Relaxed structures: amorphous B66K18Si16 oxide

A learned potential made each cell by melting and quenching, and DFT then relaxed it at 0 K.

A cell of the glass, with its volume free (B28K8O60Si7), relaxed in r2SCAN+rVV10:
103
Lattice="11.0562 0 0 0 11.0562 0 0 0 11.0562" pbc="T T T"
O 5.376 2.925 0.097
K 10.216 10.881 0.246
O 1.313 2.029 0.269
O 10.012 2.573 0.258
O 0.531 4.376 0.263
B 8.744 7.112 0.336
B 7.628 9.165 0.294
O 7.715 2.908 0.403
B 4.592 10.155 0.726
B 0.302 2.973 0.775
Si 4.045 3.995 0.789
B 6.494 2.827 0.954
B 1.432 5.08 0.974
B 8.939 2.835 1.071
O 3.453 9.493 1.109
O 5.173 5.12 1.237
O 6.79 8.693 1.232
O 2.638 4.633 1.365
O 1.202 6.41 1.378
O 8.317 6.833 1.586
O 5.236 10.999 1.621
B 5.106 6.283 1.973
O 3.947 2.856 2.091
O 3.887 6.93 2.087
O 0.317 3.012 2.212
B 7.256 7.658 2.223
O 6.295 2.584 2.277
O 9 2.982 2.401
B 3 9.41 2.413
Si 2.332 6.932 2.456
O 6.161 6.821 2.607
B 5.017 2.32 2.697
O 2.022 8.515 2.725
O 10.302 0.985 2.952
B 10.255 2.525 3
K 10.097 5.593 3.008
Si 5.001 10.917 3.233
O 8.233 10.836 3.314
B 9.612 10.939 3.269
O 7.8 8.435 3.375
O 3.525 10.219 3.405
B 7.427 9.727 3.538
O 10.343 9.763 3.491
O 4.854 1.403 3.743
K 1.95 1.773 3.71
O 2.068 6.109 3.824
O 6.127 10.049 3.964
O 10.418 2.935 4.373
Si 10.84 9.4 4.973
O 8.982 4.772 5.11
B 2.194 5.633 5.072
O 0.022 7.777 5.121
O 1.16 10.225 5.215
B 9.595 3.627 5.258
O 3.209 4.807 5.48
O 9.691 9.811 6.015
B 2.28 10.293 5.975
O 1.288 5.985 6.059
B 0.81 7.282 6.127
K 8.12 7.266 6.066
O 3.059 9.221 6.301
O 2.156 2.988 6.435
O 2.617 0.48 6.499
O 9.407 2.906 6.51
K 6.855 4.302 6.46
B 2.969 4.059 6.624
O 5.569 6.579 6.677
O 0.134 1.313 6.796
B 9.863 1.679 6.864
Si 1.657 1.625 7.156
B 4.522 6.959 7.198
O 1.182 8.046 7.189
O 8.961 0.825 7.439
Si 8.935 10.221 7.43
B 2.535 8.52 7.474
O 7.512 9.602 7.531
K 5.157 10.511 7.536
O 3.484 4.431 7.832
O 3.441 7.362 7.772
O 8.413 5.629 8.243
O 9.946 7.423 8.621
O 2.536 9.415 8.61
O 10.036 9.827 8.612
O 1.847 1.803 8.735
O 4.77 2.716 8.816
B 3.937 3.776 8.984
B 10.5 8.603 9.019
K 8.573 3.219 9.099
B 9.074 6.387 9.067
K 1.33 5.976 9.167
B 1.599 9.596 9.566
O 6.095 1.041 9.833
O 0.604 8.641 9.8
B 4.969 1.916 10.017
Si 2.151 1.236 10.24
O 3.552 4.252 10.204
O 1.595 10.748 10.311
B 6.245 10.87 10.383
O 3.744 1.294 10.473
O 9.087 6.169 10.482
O 5.128 10.039 10.538
O 7.477 10.407 10.739
O 8.749 8.464 10.967

A cell of the glass, with its volume free (B27K7O58Si7), relaxed in r2SCAN+rVV10:
99
Lattice="10.8646 0 0 0 10.8646 0 0 0 10.8646" pbc="T T T"
O 4.066 8.637 0.044
B 2.066 2.926 0.204
B 8.687 0.809 0.302
O 9.967 1.372 0.255
B 3.051 9.499 0.314
O 7.943 5.093 0.662
B 0.962 8.177 0.676
O 5.336 5.602 0.845
Si 6.458 4.414 0.858
O 1.923 9.173 0.989
K 8.519 7.876 1.26
O 8.102 0.963 1.518
O 1.96 2.609 1.451
B 5.004 6.523 1.817
O 0.372 7.615 1.863
B 9.106 1.603 2.258
O 6.333 3.705 2.325
O 6 7.378 2.301
O 3.768 6.499 2.364
O 9.029 2.929 2.451
K 1.872 0.391 2.792
O 10.018 0.794 2.917
K 3.459 3.869 2.979
B 0.901 7.278 3.059
B 9.334 3.959 3.3
B 5.705 8.08 3.457
B 3.449 7.22 3.59
O 2.086 7.684 3.604
O 8.678 9.766 3.561
O 8.328 4.806 3.67
O 10.6 4.101 3.761
O 0.037 6.474 3.83
Si 6.825 4.159 3.864
O 4.434 8.249 3.893
B 9.523 10.827 3.875
B 0.426 5.202 4.175
O 6.717 8.605 4.223
O 5.779 5.321 4.283
B 7.889 9.175 4.547
O 3.566 6.192 4.764
O 6.954 2.919 4.887
O 1.568 4.945 4.852
O 9.851 0.26 5.149
B 4.773 5.413 5.32
O 4.216 4.096 5.585
B 2.4 5.855 5.569
O 2.314 10.524 5.7
O 8.252 9.268 5.87
O 2.852 1.97 6.074
B 2.135 0.772 6.347
K 0.839 8.464 6.326
K 4.906 9.986 6.266
Si 8.901 10.671 6.42
O 5.466 1.923 6.508
Si 7.144 2.4 6.526
O 7.606 5.136 6.462
O 5.196 6.122 6.508
O 7.708 0.845 6.587
Si 4.142 2.823 6.559
O 8.793 3.163 6.606
O 2.172 6.236 6.776
B 8.734 4.472 6.871
K 1.04 3.747 7.245
O 1.199 1.004 7.403
Si 6.531 5.933 7.35
O 9.731 5.232 7.518
O 10.036 10.536 7.563
O 7.28 7.325 7.687
B 10.81 0.794 7.853
O 3.813 3.492 8.062
O 6.903 2.899 8.159
B 6.765 8.238 8.545
O 10.222 1.793 8.577
B 9.835 6.122 8.558
O 10.746 7.139 8.568
O 7.435 9.431 8.671
O 6.274 5.12 8.752
O 3.74 1.37 8.922
O 4.538 10.059 9.018
B 6.476 3.78 9.069
B 3.598 2.7 9.175
K 3.555 6.115 9.249
O 5.631 7.963 9.235
B 3.819 0.19 9.592
O 9.107 6.001 9.732
B 0.316 7.627 9.809
B 7.227 10.131 9.852
Si 10.362 2.49 10.017
B 5.101 9.09 9.998
O 8.185 0.206 10.086
O 0.976 3.077 10.15
O 9.272 3.679 10.118
O 3.272 3.251 10.372
O 6.279 3.445 10.418
B 8.787 4.892 10.463
O 1.395 7.135 10.504
O 10.676 8.628 10.591
O 6.225 9.79 10.692
O 3.134 10.836 10.764

A cell of the glass, with its volume free (B28K8O58Si6), relaxed in r2SCAN+rVV10:
100
Lattice="10.9246 0 0 0 10.9246 0 0 0 10.9246" pbc="T T T"
O 6.786 6.829 0.186
O 2.628 7.995 0.181
O 4.215 1.312 0.486
B 3.446 0.199 0.588
O 4.718 5.74 0.571
B 10.497 6.125 0.587
K 10.801 9.806 0.626
O 9.294 1.063 0.709
O 0.514 7.134 0.744
O 7.107 9.014 0.857
B 7.135 10.346 1.044
O 3.898 10.077 1.363
Si 3.109 8.677 1.596
O 9.947 5.6 1.711
B 9.609 1.462 1.978
O 10.78 2.209 2.013
Si 4.521 6.097 2.132
O 4.243 7.697 2.255
O 7.128 10.809 2.346
O 1.834 8.918 2.546
O 3.231 5.319 2.661
O 1.576 3.435 2.872
O 9.19 9.677 3.031
O 8.992 1.154 3.12
B 0.613 2.497 3.102
O 5.782 5.698 3.067
Si 10.253 5.793 3.281
B 8.254 10.844 3.278
K 6.612 8.419 3.402
Si 2.119 4.736 3.641
O 9.533 4.444 3.847
O 0.894 5.8 3.758
O 9.584 7.153 3.832
B 1.743 9.321 3.932
K 5.596 1.391 3.973
O 2.075 10.731 4.104
Si 9.849 8.739 4.169
O 0.502 1.89 4.328
B 5.831 5.502 4.438
O 0.471 8.967 4.508
O 2.813 8.547 4.738
O 7.711 10.811 4.659
Si 1.736 1.067 5.02
O 3.053 2.034 5.008
O 5.825 4.277 4.989
B 3.87 9.23 5.049
B 9.499 4.007 5.127
O 2.778 4.41 5.103
O 5.886 6.656 5.212
O 4.906 9.884 5.205
O 9.006 9.01 5.541
B 3.399 3.242 5.57
O 8.434 3.294 5.585
B 8.212 10.142 5.718
O 10.47 4.461 6.001
B 5.554 4.081 6.448
O 4.353 3.254 6.527
K 1.185 7.223 6.505
O 1.454 0.762 6.577
B 5.699 6.561 6.592
B 7.969 3.609 6.844
O 8.023 10.508 7.037
O 6.674 3.411 7.149
O 5.361 5.366 7.122
O 10.198 0.337 7.31
B 10.134 4.62 7.332
O 5.91 7.68 7.339
B 0.584 0.57 7.621
O 3.015 8.707 7.6
O 8.856 4.252 7.733
B 9.212 10.421 7.762
O 0.166 5.149 8.123
B 3.186 9.802 8.14
K 6.063 0.985 8.438
O 10.241 7.333 8.62
O 3.373 0.031 8.676
B 5.918 7.711 8.718
K 3.331 4.771 8.787
O 9.427 9.547 8.769
O 0.985 0.647 8.914
B 0.011 6.163 9.17
B 9.427 8.241 9.244
O 5.11 6.816 9.427
O 6.736 8.546 9.381
B 2.288 0.785 9.542
O 1.405 6.603 9.547
O 8.375 1.91 9.605
O 2.739 2.133 9.693
O 4.91 3.132 10.016
K 7.242 4.206 9.952
K 10.857 2.84 10.198
O 10.274 5.543 10.316
B 4.002 2.275 10.369
O 8.804 7.968 10.424
B 8.242 1.138 10.648
B 5.549 6.5 10.693
B 1.549 7.235 10.739
B 7.362 8.136 10.665
O 2.267 0.055 10.814
O 7.174 0.282 10.887

A cell of the glass, with its volume free (B27K7O58Si7), relaxed in r2SCAN+rVV10:
99
Lattice="10.9208 0 0 0 10.9208 0 0 0 10.9208" pbc="T T T"
O 1.769 0.029 0.058
O 0.904 6.041 0.22
O 6.145 9.368 0.298
O 0.087 8.971 0.436
Si 1.66 9.392 0.45
O 8.824 8.115 0.526
O 3.649 2.432 0.633
O 3.842 7.167 0.671
B 10.151 8.041 0.961
K 6.585 6.603 1.22
K 5.845 0.863 1.322
B 0.653 6.086 1.651
O 1.561 2.495 1.918
O 10.485 7.078 1.852
O 2.357 8.989 1.865
B 3.033 2.24 1.957
Si 3.032 7.501 2.046
O 0.139 4.788 2.171
O 3.417 0.878 2.322
O 1.867 6.444 2.406
O 3.684 3.222 2.845
Si 0.829 3.527 2.912
O 4.066 7.573 3.285
B 3.694 0.12 3.399
O 5.591 5.736 3.544
O 4.912 10.396 3.499
O 10.442 2.754 3.612
O 10.655 0.248 3.697
B 3.185 3.889 3.911
B 4.936 6.849 4.025
O 1.81 3.955 4.13
O 8.205 7.326 4.138
B 10.374 1.545 4.175
O 6.077 3.421 4.275
B 7.589 8.402 4.253
O 6.995 9.514 4.335
K 0.22 7.321 4.439
O 2.797 0.029 4.47
O 6.492 0.873 4.601
B 5.43 4.674 4.57
B 5.851 10.478 4.592
O 3.986 4.561 4.8
K 8.701 4.702 4.863
B 10.332 10.862 5.025
Si 5.675 2.13 5.174
O 4.082 1.835 5.314
O 5.231 7.306 5.314
B 3.102 0.863 5.508
O 9.981 1.224 5.502
O 10.309 9.663 5.632
O 6.077 5.166 5.854
O 5.224 10.247 5.908
B 6.019 6.49 6.108
O 2.371 0.741 6.638
O 0.12 4.606 6.614
O 6.068 2.461 6.739
O 0.788 6.94 6.922
B 9.787 9.401 6.902
O 8.887 8.394 6.99
O 8.293 3.239 7.118
B 0.478 3.412 7.246
O 6.691 6.974 7.195
B 5.585 10.254 7.201
O 1.738 2.955 7.252
K 3.747 4.657 7.403
B 0.577 5.735 7.365
B 6.957 3.16 7.469
K 2.399 9.047 7.47
B 2.32 1.687 7.739
O 6.704 9.614 7.68
B 9.142 2.405 7.799
Si 7.485 8.221 7.801
O 10.453 2.668 7.945
O 10.186 10.176 7.946
O 4.777 10.852 8.158
O 3.643 2.059 8.269
O 8.609 1.326 8.493
B 4.646 1.222 8.601
O 6.572 3.747 8.656
O 0.803 5.27 8.702
O 1.603 1.039 8.818
Si 9.487 0.114 9.15
B 5.622 3.142 9.447
O 3.042 6.454 9.421
O 7.79 7.897 9.37
O 5.602 1.753 9.472
O 4.693 8.164 9.552
B 1.081 0.62 9.948
Si 1.813 5.538 9.93
O 8.549 10.065 10.023
O 10.607 0.728 10.132
O 4.754 3.942 10.112
B 3.445 7.568 10.226
O 2.43 8.595 10.195
B 8.371 8.739 10.305
O 2.393 4.069 10.364
B 5.424 8.85 10.357
K 10.696 3.343 10.714
B 3.569 3.452 10.708

A cell of the glass, with its volume free (B28K8O58Si6), relaxed in r2SCAN+rVV10:
100
Lattice="11.3903 0 0 0 11.3903 0 0 0 11.3903" pbc="T T T"
Si 9.75 4.968 0.089
B 4.065 2.799 0.289
K 5.406 6.575 0.278
B 8.777 0.433 0.422
B 1.58 8.12 0.45
B 3.291 9.884 0.744
O 3.389 11.248 0.701
O 9.147 1.628 0.778
O 2.488 6.988 0.827
O 4.16 4.146 0.893
K 6.971 3.038 1.142
B 9.225 9.512 1.131
O 4.493 1.855 1.339
O 8.681 10.736 1.301
B 4.271 0.552 1.506
O 9.122 4.698 1.576
O 0.744 8.5 1.61
O 4.149 9.169 1.601
O 6.968 5.621 2.034
B 3.597 4.508 2.062
B 2.708 6.676 2.128
O 9.036 8.594 2.129
K 10.943 2.728 2.291
B 8.257 5.566 2.269
O 3.766 5.843 2.472
O 4.932 11.231 2.512
B 4.807 9.875 2.591
O 2.789 3.72 2.822
B 0.751 7.83 2.766
O 1.858 7.067 3.139
O 8.891 6.285 3.314
Si 9.468 7.786 3.436
O 11.087 7.813 3.646
O 5.318 9.174 3.672
B 2.393 3.115 3.976
K 6.145 6.583 4.236
O 3.133 2.074 4.475
O 1.201 3.512 4.544
O 1.253 0.657 4.646
O 3.219 9.37 4.748
O 8.786 8.389 4.788
B 4.555 9.179 4.819
B 2.576 0.925 4.993
B 0.539 11.12 5.432
O 10.802 2.425 5.726
B 0.655 2.931 5.699
O 3.224 0.088 5.822
K 1.339 7.198 5.811
O 10.651 11.384 5.773
O 1.227 10.05 5.937
B 2.677 10.114 5.913
O 5.181 8.911 6.032
B 8.904 7.934 6.068
O 7.034 1.532 6.378
B 10.502 1.216 6.546
O 6.03 3.666 6.511
O 10.052 7.38 6.535
O 1.471 2.921 6.833
O 6.75 5.876 6.777
O 7.799 7.997 6.895
B 6.118 2.343 6.961
B 7.963 0.849 7.156
O 9.225 1.283 7.187
B 4.478 9.197 7.201
O 3.162 9.498 7.166
B 6.691 4.588 7.252
B 7.064 7.022 7.476
O 0.125 1.164 7.702
B 1.04 2.138 7.88
O 5.367 1.981 8.023
O 0.407 6.06 8.002
Si 10.384 6.715 8.029
O 7.521 11.237 7.995
O 9.103 5.712 8.342
O 7.285 4.228 8.439
O 5.12 9.196 8.406
O 6.462 7.276 8.69
B 6.24 8.629 8.932
K 1.207 10.074 8.915
B 8.347 4.858 9.077
O 10.175 7.966 9.085
O 1.427 2.425 9.182
O 3.365 1.11 9.405
Si 4.945 1.523 9.499
Si 7.245 10.962 9.559
K 10.087 2.197 9.776
O 7.052 9.338 9.754
O 5.852 0.282 10.005
B 2.494 2.039 9.952
K 1.703 5.158 10.086
O 8.558 4.511 10.375
O 8.435 0.149 10.452
O 5.035 2.742 10.563
O 0.722 7.749 10.747
Si 10.5 7.87 10.677
O 2.703 2.629 11.151
O 11.075 4.176 11.264
O 9.773 6.598 11.346
O 9.911 9.212 11.37
O 2.376 9.263 11.382

A cell of the glass, with its volume free (B27K7O58Si7), relaxed in r2SCAN+rVV10:
99
Lattice="10.9767 0 0 0 10.9767 0 0 0 10.9767" pbc="T T T"
O 8.776 8.699 0.341
B 2.429 10.925 0.415
O 4.211 8.701 0.663
B 0.244 9.794 0.81
O 5.673 4.07 0.935
O 3.358 0.78 0.986
O 3.062 3.921 1.092
O 1.273 10.674 1.092
O 9.897 6.892 1.388
B 9.434 8.306 1.58
B 4.37 7.965 1.792
O 10.579 9.21 1.847
O 3.81 6.737 1.935
Si 4.431 3.762 1.955
O 10.266 4.66 2.249
Si 4.063 0.821 2.446
B 9.861 5.996 2.387
O 5.317 10.77 2.414
O 4.618 2.315 2.612
O 8.524 8.423 2.725
O 5.181 8.406 2.813
B 0.363 4.482 3.121
B 3.737 6.052 3.144
O 4.407 4.832 3.179
O 1.202 5.548 3.188
B 5.623 9.654 3.167
K 8.817 0.128 3.422
O 3.058 0.419 3.633
O 9.218 6.303 3.585
B 8.492 7.487 3.698
O 7.817 2.465 3.88
O 0.512 3.388 3.949
K 6.989 4.886 3.983
O 2.022 9.318 4.092
O 3.104 6.511 4.234
O 6.373 9.803 4.279
B 2.149 10.665 4.309
B 1.695 6.144 4.429
O 0.867 7.299 4.738
B 0.997 8.612 4.716
O 7.696 7.544 4.805
O 2.908 2.944 5.044
B 7.761 2.345 5.173
Si 1.421 3.603 5.309
O 1.436 0.273 5.35
O 0.022 9.348 5.417
Si 6.734 8.709 5.492
O 1.538 5.197 5.563
O 8.113 1.138 5.838
O 7.446 3.445 6.018
B 0.387 10.556 5.96
O 4.801 1.872 6.128
B 3.745 2.71 6.099
O 5.497 8.179 6.272
O 7.816 9.574 6.375
O 0.694 2.882 6.579
K 10.145 6.971 6.742
K 3.878 6.198 6.81
K 3.747 10.039 6.853
Si 7.63 0.095 6.966
O 10.743 0.088 7.032
B 6.779 3.701 7.19
O 3.352 3.323 7.312
O 6.115 0.346 7.469
B 5.408 1.627 7.488
O 6.636 5.024 7.502
O 1.979 8.286 7.665
B 9.946 0.68 7.969
O 6.23 2.711 7.957
O 8.669 0.271 8.228
Si 0.634 2.758 8.194
B 3.256 2.333 8.298
O 4.262 1.452 8.465
O 10.413 1.769 8.652
B 6.655 5.782 8.72
O 0.918 6.395 8.67
B 1.773 7.54 8.707
O 0.211 4.199 8.816
O 7.979 6.504 8.791
O 5.553 6.746 8.78
O 2.017 2.216 8.888
B 8.067 7.84 8.948
B 5.718 8.072 8.865
O 9.323 8.435 9.036
O 6.963 8.665 8.993
O 4.652 8.932 9.098
B 1.063 5.199 9.267
O 6.6 4.942 9.944
O 2.414 7.649 9.966
O 4.213 4.664 10.099
K 6.036 0.125 10.187
Si 3.462 8.832 10.194
O 2.762 10.294 10.224
O 1.866 4.893 10.312
B 9.637 8.917 10.275
O 10.832 9.582 10.474
B 5.503 4.565 10.615
K 9.161 4.759 10.61
B 3.048 4.507 10.824
